Relaxed point defects in Sn3GeO5 (P21)

Each is one defect in a periodic cell, named by the atoms that it adds and removes. Nearby atoms may have rearranged, and its site needn't be the most stable one. Unless it was free, the lattice is the bulk crystal's, which may come from another functional.

One interstitial Ni atom (Ge8NiO40Sn24), loosely relaxed in r2SCAN:
73
Lattice="0.6586 0 -10.9762 0.3293 -10.0305 -5.4881 -10.4548 0 -5.4776" pbc="T T T"
O -7.82 -9.041 -20.397
Ge -7.212 -9.736 -18.874
O -5.556 -9.253 -18.416
O -8.211 -8.965 -17.589
O -2.796 -9.179 -17.547
O -8.866 -3.264 -17.301
Sn -9.783 -4.975 -16.525
Sn -9.748 -9.786 -16.441
Sn -4.401 -4.976 -16.422
Sn -9.778 0 -16.438
Sn -7.166 -7.409 -16.163
Sn -1.934 -7.597 -16.139
O -5.353 -8.36 -15.659
O -0.034 -8.395 -15.677
O -5.998 -4.026 -15.361
O -2.782 -9.146 -14.868
O -8.17 -8.949 -14.913
O -8.655 -4.191 -14.493
O -3.351 -4.312 -14.398
O -6.798 -6.472 -14.047
Ge -1.698 -4.864 -13.994
Ge -7.008 -4.704 -14.036
O -1.538 -6.633 -13.914
Sn 0.489 -7.516 -13.792
Sn -4.845 -7.547 -13.732
Sn -9.716 -2.48 -13.633
Sn -4.292 -2.521 -13.637
Ge -2.112 -9.814 -13.359
Ge -7.559 -9.719 -13.416
O -7.749 -1.468 -13.366
O -5.91 -9.237 -12.944
O -0.472 -9.241 -12.923
O -0.985 -4.073 -12.567
O -6.359 -3.983 -12.539
O -8.563 -9.057 -12.083
O -3.152 -9.145 -12.062
O -9.134 -3.531 -11.73
O -3.76 -3.315 -11.721
Sn -1.854 -2.526 -11.283
Sn -7.304 -2.424 -11.214
Sn -4.813 -4.967 -11.014
Ni -10.047 -2.076 -10.864
Sn -4.754 -0.037 -10.945
Sn -7.542 -7.517 -10.675
Sn -2.278 -7.504 -10.671
O -5.678 -8.373 -10.172
O -0.313 -8.196 -10.226
O -0.978 -4.165 -9.921
O -6.36 -4.042 -9.863
O -3.085 -9.116 -9.419
O -3.629 -4.259 -8.957
O -9.003 -4.379 -8.929
O -1.832 -6.579 -8.554
Ge -1.976 -4.807 -8.576
O -7.087 -6.533 -8.533
Ge -7.315 -4.772 -8.528
Sn -5.162 -7.55 -8.254
Sn -9.945 -2.543 -8.309
Sn 0.151 -7.486 -8.247
Sn -4.57 -2.523 -8.111
Ge -2.445 -9.82 -7.915
O -8.074 -1.455 -7.935
O -2.581 -1.552 -7.847
O -0.792 -9.277 -7.507
O -1.279 -4.161 -7.082
O -6.69 -4.002 -7.047
O -4.031 -3.327 -6.201
Sn -2.078 -2.616 -5.775
Sn -7.64 -2.469 -5.797
Sn 0.296 -5.206 -5.462
Sn -5.053 -0.034 -5.442
O -1.409 -4.36 -4.444
O -2.94 -1.555 -2.439

One interstitial Ni atom (Ge8NiO40Sn24, charge -2), loosely relaxed in r2SCAN:
73
Lattice="0.6586 0 -10.9762 0.3293 -10.0305 -5.4881 -10.4548 0 -5.4776" pbc="T T T"
O -7.795 -9.132 -20.46
Ge -7.219 -9.75 -18.884
O -5.576 -9.284 -18.429
O -8.262 -9.043 -17.601
O -3.156 -8.722 -17.433
O -8.813 -3.241 -17.358
Sn -4.306 -10.015 -16.354
Sn -9.73 -0.001 -16.391
Sn -4.278 -5.072 -16.27
Sn -7.196 -7.436 -16.146
O -0.136 -8.514 -15.656
O -5.497 -8.471 -15.582
O -5.967 -4.093 -15.404
O -8.242 -8.915 -14.886
O -3.095 -9.193 -14.646
O -8.612 -4.143 -14.6
O -3.287 -4.184 -14.426
O -6.864 -6.49 -14.087
Ge -7.005 -4.736 -14.079
Ge -1.666 -4.798 -13.958
Sn 0.282 -7.482 -13.866
Sn -4.729 -7.692 -13.77
O -1.626 -6.536 -13.683
Sn -9.701 -2.552 -13.648
Sn -4.334 -2.417 -13.586
Ge -7.575 -9.698 -13.415
O -7.757 -1.487 -13.353
Ge -2.211 -9.846 -13.273
O -0.555 -9.248 -12.953
O -2.601 -1.273 -13.028
O -5.927 -9.275 -12.89
O -6.366 -4.022 -12.572
O -0.978 -3.894 -12.572
O -8.685 -9.032 -12.173
O -3.147 -9.122 -11.921
O -9.09 -3.481 -11.829
O -3.791 -3.345 -11.741
Sn -7.306 -2.502 -11.274
Sn -1.969 -2.39 -11.247
Sn -4.789 -5.038 -11.051
Sn 0.642 -4.938 -11.127
Sn 0.596 -9.803 -11.025
Sn -10.048 -5.13 -10.943
Sn -7.46 -7.491 -10.57
Sn -2.322 -7.429 -10.615
O -0.296 -8.047 -10.308
O -5.664 -8.429 -10.111
O -6.304 -4.116 -9.878
O -0.892 -4.125 -9.909
O -3.217 -8.984 -9.262
O -8.949 -4.24 -9.042
O -3.574 -4.203 -9.011
O -7.282 -6.572 -8.564
Ge -7.315 -4.821 -8.567
Ge -1.931 -4.744 -8.599
O -1.808 -6.503 -8.528
Sn 0.304 -7.462 -8.319
Sn -9.909 -2.496 -8.298
Sn -4.903 -7.73 -8.137
Sn -4.626 -2.586 -8.102
O -8.058 -1.445 -7.958
O -2.642 -1.589 -7.703
O -1.071 -8.894 -7.347
O -1.223 -4.073 -7.112
O -6.679 -4.05 -7.094
O -4.02 -3.442 -6.223
Sn -2.204 -7.535 -6
Sn -2.13 -2.704 -5.773
Sn -7.553 -2.521 -5.834
Sn -5.014 -0.044 -5.321
O -1.37 -4.463 -4.455
Ni -0.913 -1.339 -4.283
Ge -2.233 -0.109 -3.066

One interstitial Ni atom (Ge8NiO40Sn24, charge -1, atomic moments summing to 0.9 μB), loosely relaxed in r2SCAN:
73
Lattice="0.6586 0 -10.9762 0.3293 -10.0305 -5.4881 -10.4548 0 -5.4776" pbc="T T T"
O -7.807 -9.152 -20.423
Ge -7.192 -9.792 -18.872
O -5.551 -9.31 -18.434
O -8.226 -9.148 -17.548
O -3.14 -8.713 -17.475
O -8.739 -3.328 -17.241
Sn -4.292 -9.988 -16.365
Sn -9.704 -0.03 -16.355
Sn -4.21 -5.081 -16.259
Sn -7.269 -7.506 -16.154
O -0.084 -8.514 -15.663
O -5.516 -8.453 -15.611
O -5.975 -4.217 -15.381
O -8.277 -9.004 -14.849
O -3.052 -9.059 -14.731
O -8.628 -4.196 -14.552
O -3.194 -4.076 -14.513
O -6.908 -6.574 -14.046
O -1.478 -6.36 -13.989
Ge -7.027 -4.819 -14.041
Ge -1.558 -4.61 -14.005
Sn 0.337 -7.469 -13.874
Sn -4.753 -7.624 -13.817
Sn -9.678 -2.532 -13.674
Sn -4.33 -2.414 -13.593
Ge -7.543 -9.716 -13.376
O -7.723 -1.535 -13.379
Ge -2.234 -9.768 -13.348
O -2.605 -1.289 -13.05
O -5.887 -9.26 -12.906
O -0.582 -9.21 -12.929
O -6.409 -4.099 -12.533
O -0.947 -3.843 -12.512
O -8.651 -9.051 -12.133
O -3.189 -9.089 -11.986
O -9.144 -3.415 -11.81
O -3.79 -3.376 -11.764
Sn -7.288 -2.531 -11.299
Sn -2.004 -2.372 -11.203
Sn 0.582 -9.945 -11.03
Sn -4.747 -5.08 -11.031
Sn 0.606 -4.97 -11.021
Sn -2.255 -7.467 -10.614
Sn -7.502 -7.482 -10.531
O -0.296 -8.23 -10.24
O -5.693 -8.433 -10.126
O -6.268 -4.143 -9.825
O -0.912 -4.067 -9.844
O -3.16 -9.006 -9.313
O -8.935 -4.177 -8.993
O -3.625 -4.245 -9.046
O -1.795 -6.506 -8.553
Ge -1.979 -4.75 -8.583
O -7.31 -6.581 -8.51
Ge -7.331 -4.835 -8.537
Sn 0.342 -7.547 -8.303
Sn -4.89 -7.75 -8.162
Sn -4.873 -2.678 -8.246
Sn -9.83 -2.484 -8.102
O -7.983 -1.463 -7.871
O -2.698 -1.512 -7.851
O -1.045 -8.979 -7.365
O -6.636 -4.017 -7.108
O -1.386 -4.044 -7.054
O -4.166 -3.39 -6.307
Sn -2.18 -7.55 -5.995
Sn -2.362 -2.488 -6.018
Sn -7.485 -2.586 -5.691
Sn 0.306 -4.996 -5.438
Sn -5.073 -0.016 -5.434
O -1.147 -3.924 -4.319
Ni -0.966 -1.608 -4.258
Ge -2.226 -0.152 -3.086

One interstitial Ni atom (Ge8NiO40Sn24, charge +1, atomic moments summing to 1 μB), loosely relaxed in r2SCAN:
73
Lattice="0.6586 0 -10.9762 0.3293 -10.0305 -5.4881 -10.4548 0 -5.4776" pbc="T T T"
O -7.881 -9.033 -20.316
Ge -7.219 -9.801 -18.855
O -5.588 -9.256 -18.376
O -8.233 -9.242 -17.474
O -2.826 -9.189 -17.53
O -8.8 -3.299 -17.245
Sn -4.41 -5.072 -16.474
Sn -9.772 -5.004 -16.51
Sn 0.961 -9.996 -16.44
Sn -7.245 -7.564 -16.153
Sn -1.905 -7.577 -16.093
O -5.389 -8.42 -15.639
O 0 -8.341 -15.63
O -5.935 -4.055 -15.342
O -2.766 -9.143 -14.847
O -8.22 -9.031 -14.842
O -3.284 -4.321 -14.499
O -8.626 -4.227 -14.514
O -6.817 -6.518 -14.053
Ge -6.986 -4.758 -14.055
Ge -1.623 -4.838 -14.069
O -1.466 -6.602 -13.959
Sn -4.857 -7.572 -13.748
Sn 0.528 -7.566 -13.719
Sn -4.357 -2.646 -13.695
Sn -9.635 -2.509 -13.699
Ge -7.547 -9.752 -13.356
O -7.658 -1.54 -13.435
Ge -2.134 -9.801 -13.323
O -5.889 -9.269 -12.915
O -0.471 -9.308 -12.881
O -6.291 -3.983 -12.597
O -0.919 -4.036 -12.637
O -8.533 -9.102 -12.01
O -3.143 -9.078 -12.029
O -3.702 -3.393 -11.806
O -9.139 -3.331 -11.778
Sn -1.838 -2.518 -11.351
Sn -7.267 -2.504 -11.276
Sn -10.094 -5.048 -11.04
Sn -4.717 -5.036 -10.986
Sn -4.76 -0.061 -10.951
Sn -4.708 -10.003 -10.896
Sn 0.591 -9.911 -10.881
Sn -2.218 -7.421 -10.684
Sn -7.593 -7.518 -10.631
O -0.294 -8.18 -10.21
O -5.732 -8.362 -10.134
O -0.943 -4.066 -9.964
O -6.325 -4.1 -9.895
O -3.132 -8.918 -9.374
O -8.977 -4.24 -8.997
O -3.609 -4.221 -9.037
O -1.762 -6.471 -8.574
Ge -7.321 -4.761 -8.552
Ge -1.947 -4.715 -8.624
O -7.17 -6.521 -8.51
Sn 0.215 -7.413 -8.262
Sn -5.205 -7.548 -8.225
Sn -9.912 -2.558 -8.159
Sn -4.66 -2.539 -8.187
Ge -2.44 -9.673 -7.915
O -8.056 -1.497 -7.904
O -2.655 -1.542 -7.795
O -0.815 -9.1 -7.428
O -6.672 -4.004 -7.074
O -1.262 -4.011 -7.14
O -4.095 -3.401 -6.297
Sn -2.238 -2.634 -5.879
Sn -7.562 -2.48 -5.773
O -1.351 -4.306 -4.524
Ni -1.236 -1.417 -3.975
O -2.737 -1.416 -2.647

One interstitial Ni atom (Ge8NiO40Sn24, charge +3, atomic moments summing to 0.9 μB), relaxed in r2SCAN:
73
Lattice="0.6586 0 -10.9762 0.3293 -10.0305 -5.4881 -10.4548 0 -5.4776" pbc="T T T"
Sn -9.466 -9.986 -21.832
O -7.898 -8.994 -20.281
Ge -7.207 -9.775 -18.836
O -5.553 -9.259 -18.382
O -8.187 -9.204 -17.445
O -2.745 -9.248 -17.432
O -8.782 -3.261 -17.214
Sn -4.465 -5.06 -16.508
Sn -9.709 -4.977 -16.45
Sn -7.256 -7.548 -16.143
Sn -1.899 -7.547 -16.036
O -5.383 -8.388 -15.64
O -0.008 -8.323 -15.582
O -5.982 -3.953 -15.39
O -8.208 -9.032 -14.801
O -2.817 -9.073 -14.695
O -3.316 -4.254 -14.54
O -8.639 -4.231 -14.503
O -6.713 -6.466 -14.057
O -1.39 -6.439 -14.075
Ge -6.979 -4.719 -14.071
Ge -1.636 -4.689 -14.114
Sn -4.79 -7.57 -13.77
Sn 0.545 -7.515 -13.694
Sn -4.425 -2.624 -13.652
Sn -9.625 -2.485 -13.679
O -7.659 -1.514 -13.439
Ge -2.071 -9.91 -13.326
Ge -7.544 -9.788 -13.349
O -5.845 -9.331 -12.927
O -0.454 -9.296 -12.885
O -0.883 -3.954 -12.677
O -6.249 -3.932 -12.631
O -8.446 -9.152 -11.944
O -3.014 -9.557 -11.801
O -9.104 -3.381 -11.793
O -3.692 -3.428 -11.795
Sn -1.835 -2.559 -11.346
Sn -7.282 -2.484 -11.262
Sn -4.734 -5.058 -10.994
Sn -10.122 -5.004 -10.989
Sn -4.809 -0.052 -10.982
Sn 0.594 -10.01 -10.941
Sn -7.634 -7.499 -10.624
Sn -2.101 -7.424 -10.649
O -5.788 -8.454 -10.168
O -0.233 -8.267 -10.176
O -0.964 -3.98 -9.975
O -6.318 -4.07 -9.893
O -2.962 -8.913 -9.304
O -3.616 -4.271 -9.064
O -9.013 -4.264 -8.992
O -1.667 -6.447 -8.684
Ge -7.348 -4.77 -8.589
Ge -1.94 -4.7 -8.64
O -7.109 -6.524 -8.537
Sn -5.181 -7.582 -8.283
Sn 0.321 -7.477 -8.265
Sn -4.644 -2.57 -8.292
Sn -10.036 -2.517 -8.194
O -2.537 -1.66 -7.931
O -7.998 -1.531 -7.854
Ge -2.325 -9.677 -7.785
O -0.695 -9.143 -7.339
O -6.695 -4.032 -7.094
O -1.312 -4.039 -7.107
O -4.135 -3.428 -6.371
Sn -2.315 -2.649 -5.918
Sn -7.553 -2.521 -5.898
Sn -5.443 -0.116 -5.582
Ni -2.943 -0.552 -4.748
O -1.343 -3.952 -4.507
O -2.752 -1.288 -3.02

One interstitial Fe atom (FeGe8O40Sn24, charge +2, atomic moments summing to 3.8 μB), loosely relaxed in r2SCAN:
73
Lattice="0.6586 0 -10.9762 0.3293 -10.0305 -5.4881 -10.4548 0 -5.4776" pbc="T T T"
O -7.849 -9.086 -20.328
Ge -7.153 -9.818 -18.85
O -5.513 -9.27 -18.44
O -8.165 -9.179 -17.504
O -2.778 -9.102 -17.51
O -8.759 -3.319 -17.2
Sn -4.366 -5.065 -16.442
Sn -9.77 -5.004 -16.447
Sn -9.631 -0.056 -16.174
Sn -7.259 -7.521 -16.142
Sn -1.834 -7.536 -16.101
O -5.403 -8.38 -15.65
O 0.064 -8.37 -15.687
O -5.969 -4.118 -15.332
O -2.732 -9.108 -14.877
O -8.257 -9.018 -14.837
O -3.286 -4.303 -14.46
O -8.654 -4.244 -14.46
O -6.849 -6.539 -13.999
O -1.41 -6.546 -13.994
Ge -7.007 -4.776 -14.012
Ge -1.617 -4.779 -14.03
Sn 0.568 -7.509 -13.764
Sn -4.882 -7.542 -13.748
Sn -4.393 -2.631 -13.644
Sn -9.645 -2.529 -13.625
Ge -7.56 -9.776 -13.374
Ge -2.104 -9.794 -13.366
O -7.668 -1.548 -13.405
O -0.417 -9.31 -12.977
O -5.905 -9.26 -12.947
O -6.311 -4.015 -12.554
O -0.923 -4.012 -12.578
O -8.555 -9.171 -12.01
O -3.087 -9.094 -12.044
O -9.138 -3.358 -11.721
O -3.723 -3.384 -11.747
Sn -1.858 -2.541 -11.267
Sn -7.258 -2.523 -11.229
Sn -4.758 -9.974 -10.966
Sn 0.604 -9.899 -11.037
Sn -4.714 -5.037 -10.94
Sn -4.744 -0.01 -10.93
Sn -2.232 -7.39 -10.771
Sn -7.635 -7.488 -10.707
O -0.263 -8.132 -10.392
O -5.793 -8.324 -10.217
O -6.324 -4.1 -9.857
O -0.953 -4.046 -9.895
O -3.293 -8.859 -9.447
O -3.608 -4.23 -8.986
O -8.965 -4.277 -8.941
O -1.767 -6.518 -8.61
Ge -1.955 -4.76 -8.578
O -7.208 -6.552 -8.545
Ge -7.303 -4.787 -8.52
Sn 0.195 -7.593 -8.362
Sn -5.228 -7.504 -8.314
Sn -4.66 -2.535 -8.163
Sn -9.829 -2.609 -8.112
Ge -2.646 -9.649 -7.997
O -0.849 -9.492 -8.016
O -8.009 -1.524 -7.917
O -2.624 -1.538 -7.813
O -1.303 -4.051 -7.071
O -6.638 -4.044 -7.042
O -4.08 -3.351 -6.245
Sn -2.224 -2.567 -5.865
Sn -7.505 -2.519 -5.713
Sn 0.292 -5.035 -5.533
O -1.299 -4.108 -4.407
Fe -1.238 -1.213 -3.696
O -2.99 -1.409 -2.724

One interstitial Fe atom (FeGe8O40Sn24, charge +4, atomic moments summing to 3.7 μB), loosely relaxed in r2SCAN:
73
Lattice="0.6586 0 -10.9762 0.3293 -10.0305 -5.4881 -10.4548 0 -5.4776" pbc="T T T"
O -7.865 -9.095 -20.285
Ge -7.183 -9.864 -18.822
O -5.567 -9.28 -18.37
O -2.743 -9.222 -17.469
O -8.211 -9.299 -17.444
O -8.739 -3.313 -17.233
Sn -9.717 -5.01 -16.464
Sn -4.328 -5.046 -16.432
Sn -7.262 -7.54 -16.164
Sn -1.858 -7.572 -16.088
Sn -9.648 -0.061 -16.138
O 0.044 -8.376 -15.66
O -5.433 -8.406 -15.627
O -5.927 -4.063 -15.34
O -2.778 -9.085 -14.813
O -8.396 -8.967 -14.798
O -3.282 -4.316 -14.481
O -8.629 -4.242 -14.504
O -6.877 -6.535 -14.085
Ge -6.984 -4.772 -14.056
Ge -1.604 -4.754 -14.067
O -1.389 -6.514 -14.02
Sn -4.929 -7.534 -13.753
Sn 0.572 -7.48 -13.773
Sn -9.613 -2.541 -13.661
Sn -4.427 -2.692 -13.645
Ge -7.626 -9.742 -13.359
O -7.637 -1.596 -13.405
Ge -2.122 -9.731 -13.307
O -0.419 -9.295 -12.94
O -5.971 -9.226 -12.919
O -0.849 -3.984 -12.65
O -6.227 -4.054 -12.597
O -8.625 -9.128 -12.001
O -3.076 -8.997 -11.966
O -9.101 -3.388 -11.763
O -3.659 -3.449 -11.774
Sn -7.216 -2.581 -11.261
Sn -1.805 -2.551 -11.314
Sn -4.823 -9.955 -10.972
Sn 0.504 -9.828 -11.043
Sn -10.107 -5.041 -11
Sn -4.577 -5.039 -10.867
Sn -4.779 -0.046 -10.901
Sn -7.648 -7.489 -10.654
Sn -2.346 -7.431 -10.601
O -0.349 -8.049 -10.395
O -5.81 -8.324 -10.154
O -0.954 -4.067 -9.958
O -6.259 -4.194 -9.905
O -3.306 -8.88 -9.379
O -8.923 -4.247 -8.996
O -3.608 -4.205 -8.993
O -1.803 -6.501 -8.665
Ge -1.944 -4.735 -8.616
O -7.225 -6.549 -8.5
Ge -7.275 -4.785 -8.535
Sn 0.236 -7.624 -8.324
Sn -5.268 -7.531 -8.224
O -0.83 -9.53 -8.082
Sn -9.84 -2.611 -8.134
Sn -4.691 -2.514 -8.127
Ge -2.62 -9.724 -7.971
O -8.05 -1.486 -7.918
O -2.645 -1.472 -7.703
O -6.587 -3.974 -7.101
O -1.276 -4.036 -7.12
O -4.044 -3.302 -6.219
Sn -2.17 -2.585 -5.905
Sn -7.508 -2.484 -5.75
O -1.313 -4.059 -4.474
Fe -1.229 -1.19 -3.805
O -2.881 -1.465 -2.847

One interstitial Fe atom (FeGe8O40Sn24, atomic moments summing to 3.8 μB), loosely relaxed in r2SCAN:
73
Lattice="0.6586 0 -10.9762 0.3293 -10.0305 -5.4881 -10.4548 0 -5.4776" pbc="T T T"
O -7.763 -9.134 -20.419
Ge -7.154 -9.811 -18.893
O -5.512 -9.306 -18.437
O -2.869 -9.167 -17.788
O -8.186 -9.205 -17.549
O -8.735 -3.386 -17.168
Sn -4.358 -5.15 -16.484
Sn -9.788 -9.954 -16.342
Sn -1.694 -7.552 -16.343
Sn -7.177 -7.583 -16.241
O -5.317 -8.427 -15.692
O 0.135 -8.251 -15.542
O -6.043 -4.218 -15.4
O -2.618 -9.117 -15.015
O -8.129 -9.102 -14.945
O -3.451 -4.623 -14.504
O -8.663 -4.207 -14.428
O -1.375 -6.419 -14.138
O -6.856 -6.598 -14.047
Ge -7.048 -4.84 -14.032
Ge -1.674 -4.642 -14.033
Sn -4.854 -7.559 -13.786
Sn 0.447 -7.39 -13.656
Sn -4.341 -2.81 -13.688
O -2.189 -2.625 -13.701
Sn -9.636 -2.464 -13.663
Ge -7.55 -9.731 -13.382
Ge -2.121 -9.716 -13.42
O -7.644 -1.555 -13.426
O -5.884 -9.278 -12.942
O -0.512 -9.179 -12.845
O -6.354 -4.116 -12.555
O -0.86 -4.275 -12.438
O -8.595 -9.011 -12.131
O -3.174 -9.014 -12.135
O -3.764 -3.541 -11.749
O -9.169 -3.263 -11.725
Sn -1.883 -2.598 -11.422
Sn -7.221 -2.529 -11.313
Sn -4.713 -9.948 -10.976
Sn 0.618 -5.052 -10.953
Sn -4.612 -0.047 -11.016
Sn -10.084 -9.902 -10.905
Sn -4.718 -5.14 -10.884
Sn -2.123 -7.389 -10.749
Sn -7.576 -7.454 -10.554
O -5.725 -8.344 -10.164
O -0.339 -8.337 -10.04
O -0.922 -3.938 -9.868
O -6.295 -4.124 -9.836
O -3.195 -8.647 -9.399
O -8.973 -4.154 -8.974
O -3.651 -4.208 -9.003
O -1.73 -6.365 -8.617
Ge -1.971 -4.626 -8.59
O -7.283 -6.539 -8.508
Ge -7.353 -4.792 -8.535
Sn -4.967 -7.651 -8.252
Sn 0.244 -7.281 -8.223
Sn -4.865 -2.6 -8.211
Ge -2.242 -9.617 -8.09
Sn -9.856 -2.525 -8.01
O -8.043 -1.479 -7.865
O -2.676 -1.458 -7.882
O -0.972 -8.634 -7.144
O -6.641 -3.965 -7.115
O -1.365 -3.925 -7.066
O -4.161 -3.354 -6.282
Sn -2.363 -2.413 -6.009
Sn -7.505 -2.559 -5.653
Sn 0.257 -4.91 -5.473
O -1.292 -3.959 -4.384
Fe -1.601 -1.604 -3.647

One interstitial Fe atom (FeGe8O40Sn24, charge -2), loosely relaxed in r2SCAN:
73
Lattice="0.6586 0 -10.9762 0.3293 -10.0305 -5.4881 -10.4548 0 -5.4776" pbc="T T T"
O -7.996 -8.907 -20.236
Sn -9.527 -7.683 -19.246
Ge -6.941 -9.648 -18.931
O -5.736 -8.987 -17.756
O -8.267 -9.028 -17.678
O -8.939 -3.517 -17.35
Sn -4.218 -10.01 -16.439
Sn -6.943 -7.751 -16.273
Sn -1.691 -7.392 -16.167
O -5.075 -8.43 -15.352
O -5.963 -4.096 -15.273
O -2.354 -9.234 -15.221
O -7.92 -9.198 -14.931
O -8.582 -4.348 -14.398
O -3.337 -4.234 -14.444
O -1.477 -6.413 -14.311
Ge -1.649 -4.673 -14.085
Ge -6.939 -4.829 -13.944
Sn -9.413 -2.442 -13.906
O -6.698 -6.563 -13.831
Ge -1.856 -9.915 -13.646
Sn -4.851 -7.582 -13.471
Sn -4.272 -2.591 -13.504
O -7.488 -1.388 -13.357
Ge -7.508 -9.724 -13.294
O -0.145 -9.593 -13.275
O -2.26 -1.834 -13.12
O -5.915 -9.23 -12.641
O -1.04 -4.194 -12.482
O -6.347 -4.04 -12.444
O -2.719 -9.098 -12.325
O -8.591 -9.008 -12.042
O -9.141 -3.121 -11.857
O -3.802 -3.42 -11.606
Sn -2.227 -7.248 -11.258
Sn -7.237 -2.42 -11.257
Sn 0.53 -5.17 -11.107
Sn -1.895 -2.568 -11.138
Sn -4.773 -5.064 -10.795
Fe -2.676 -9.977 -10.51
Sn -7.36 -7.685 -10.5
O -0.638 -8.519 -10.385
O -3.547 -8.299 -10.063
O -0.867 -4.183 -9.786
O -6.301 -4.093 -9.725
O -6.146 -9.234 -9.336
O -8.979 -3.916 -9.12
O -3.601 -4.217 -8.927
O -7.691 -6.43 -8.567
Sn -0.049 -7.624 -8.488
O -1.891 -6.49 -8.469
Ge -7.477 -4.699 -8.499
Ge -1.945 -4.727 -8.47
Sn -4.682 -7.784 -8.357
Sn -4.67 -2.49 -8.197
Sn -10.032 -2.385 -8.105
O -2.603 -1.612 -8.025
O -8.069 -1.462 -7.676
O -0.95 -9.321 -7.492
O -3.72 -9.302 -7.241
O -6.815 -4.011 -6.97
O -1.386 -3.94 -6.957
O -4.152 -3.301 -6.265
Sn -2.359 -2.337 -5.793
Sn 0.168 -9.929 -5.675
Sn -5.199 -5 -5.569
Sn -7.837 -2.527 -5.581
Sn 0.305 -0.03 -5.647
Sn 0.301 -4.743 -5.545
Sn -5.341 -0.671 -5.175
O -0.434 -8.12 -4.852
O -1.332 -3.807 -4.376
Ge -2.745 -0.148 -2.813

One interstitial Fe atom (FeGe8O40Sn24, charge -4), loosely relaxed in r2SCAN:
73
Lattice="0.6586 0 -10.9762 0.3293 -10.0305 -5.4881 -10.4548 0 -5.4776" pbc="T T T"
Ge -7.283 -9.772 -19.097
O -5.552 -9.538 -19.069
O -8.044 -8.98 -17.677
O -2.225 -9.687 -17.308
O -8.803 -3.367 -17.275
Fe -4.498 -7.247 -16.582
Sn -9.561 -9.91 -16.45
Sn -6.958 -7.081 -16.517
Sn -9.697 -5.12 -16.426
Sn -4.753 -9.779 -16.227
Sn -2.174 -7.919 -16.187
O -0.134 -8.248 -15.859
O -5.978 -3.979 -15.342
O -8.375 -8.974 -14.855
O -2.791 -9.309 -14.715
O -8.657 -4.148 -14.548
O -3.288 -4.264 -14.438
O -5.822 -9.359 -14.321
O -1.541 -6.627 -14.057
Sn -9.88 -7.641 -13.962
Sn -4.812 -7.387 -14.023
O -6.903 -6.406 -13.995
Ge -1.646 -4.861 -14.047
Ge -7.016 -4.656 -14.037
Sn 0.438 -7.521 -13.922
Sn -9.791 -2.524 -13.699
Sn -4.194 -2.422 -13.601
O -7.895 -1.492 -13.463
Ge -7.37 -9.638 -13.409
Ge -2.059 -9.891 -13.237
O -0.373 -9.322 -13.092
O -0.971 -4.164 -12.571
O -6.413 -3.899 -12.538
O -8.723 -8.748 -12.344
O -6.405 -9.259 -11.854
O -2.989 -9.317 -11.84
O -9.221 -3.386 -11.824
O -3.681 -3.282 -11.708
Sn -1.736 -2.598 -11.283
Sn -7.372 -2.423 -11.268
Sn -10.095 -9.849 -11.156
Sn -4.737 -4.968 -11.017
Sn -7.265 -7.555 -10.924
Sn -4.731 -9.921 -10.601
Sn -2.252 -7.522 -10.559
O -0.316 -8.332 -10.365
O -5.27 -7.927 -10.009
O -6.293 -3.958 -9.885
O -1.002 -4.194 -9.832
O -8.557 -8.966 -9.598
O -3.036 -9.051 -9.211
O -8.927 -4.177 -9.028
O -3.662 -4.242 -8.873
Ge -7.275 -4.66 -8.555
O -1.963 -6.607 -8.49
O -7.103 -6.408 -8.492
Ge -2.016 -4.86 -8.511
Sn -9.969 -2.506 -8.189
Sn -4.57 -2.464 -8.105
Sn -5.337 -7.607 -7.98
Ge -2.219 -9.944 -7.933
O -0.535 -9.407 -7.75
O -2.521 -1.643 -7.79
O -8.097 -1.369 -7.821
O -6.656 -3.863 -7.076
O -1.324 -4.178 -7.005
O -4.061 -3.23 -6.127
Sn -7.653 -2.387 -5.786
Sn -2.098 -2.542 -5.72
Sn 0.325 -5.099 -5.593
Sn -5.036 -4.89 -5.418
O -1.272 -4.262 -4.406
O -2.796 -1.673 -2.63
